Relaxed structures: Im-3m Na(110) on I41/amd Sn(101)

5 cells of Na(110) on 3 of Sn(101), with [1-10] along [010]; the film is strained by −1.4% and −4.6% in the plane and +2.8% along its normal. The learned potential PET-MAD placed the film on the substrate, for up to three pairs of terminations. DFT then relaxed up to 6 Å on each side of the interface, with the rest of the substrate held and the rest of the film rigid, and the same atoms of each slab alone.

The interface (Na20Sn30), relaxed in r2SCAN+rVV10:
50
Lattice="-3.8503 4.3863 0 -5.5704 -8.7727 0 0 0 38.4" pbc="T T F"
Sn -5.461 -4.799 7.681
Sn -4.888 -0.412 7.681
Sn -0.464 -0.412 7.681
Sn -7.702 -2.884 8.286
Sn -3.278 -2.884 8.286
Sn -2.705 1.502 8.286
Sn -6.577 -5.774 10.348
Sn -6.003 -1.388 10.348
Sn -1.58 -1.388 10.348
Sn -8.779 -3.825 11.013
Sn -4.356 -3.825 11.013
Sn -3.782 0.561 11.013
Sn -7.127 -2.373 13.142
Sn -2.704 -2.373 13.142
Sn -2.13 2.013 13.142
Sn -5.489 -4.818 13.841
Sn -4.915 -0.432 13.841
Sn -0.492 -0.432 13.841
Sn -8.316 -3.386 15.988
Sn -3.878 -3.384 15.99
Sn -3.303 0.998 15.979
Sn -6.65 -5.803 16.68
Sn -6.083 -1.433 16.681
Sn -1.639 -1.423 16.685
Sn -4.978 -4.288 18.743
Sn -4.349 0.039 18.728
Sn -5.523 -8.669 18.754
Sn -2.712 -2.432 19.344
Sn -2.21 2.021 19.332
Sn -7.173 -2.343 19.373
Na -7.128 -4.512 21.631
Na -4.543 -1.642 21.673
Na -4.461 1.811 21.706
Na -3.744 -4.883 21.836
Na -1.009 0.77 21.878
Na -5.101 -6.624 24.803
Na -5.582 -3.132 24.8
Na -2.594 -0.537 24.757
Na -2.963 3.007 24.806
Na -5.965 0.403 24.852
Na -3.557 -5.402 27.9
Na -6.981 -4.524 27.9
Na -3.983 -1.893 27.9
Na -0.984 0.739 27.9
Na -4.409 1.616 27.9
Na -5.057 -6.716 30.861
Na -5.483 -3.207 30.861
Na -2.485 -0.575 30.861
Na -5.909 0.302 30.861
Na -2.911 2.934 30.861

The strained slab of Im-3m Na(110) alone (Na20), relaxed in r2SCAN+rVV10:
20
Lattice="-3.8503 4.3863 0 -5.5704 -8.7727 0 0 0 22.4" pbc="T T F"
Na -7.095 -4.385 6.735
Na -4.095 -1.746 6.732
Na -3.668 -5.26 6.771
Na -1.104 0.892 6.759
Na -4.52 1.763 6.753
Na -5.125 -6.63 9.729
Na -5.547 -3.121 9.709
Na -2.554 -0.489 9.716
Na -5.97 0.398 9.726
Na -2.971 3.026 9.717
Na -3.529 -5.409 12.706
Na -6.953 -4.532 12.706
Na -3.955 -1.9 12.706
Na -0.957 0.732 12.706
Na -4.381 1.609 12.706
Na -5.029 -6.723 15.668
Na -5.455 -3.214 15.668
Na -2.457 -0.583 15.668
Na -5.882 0.295 15.668
Na -2.883 2.927 15.668
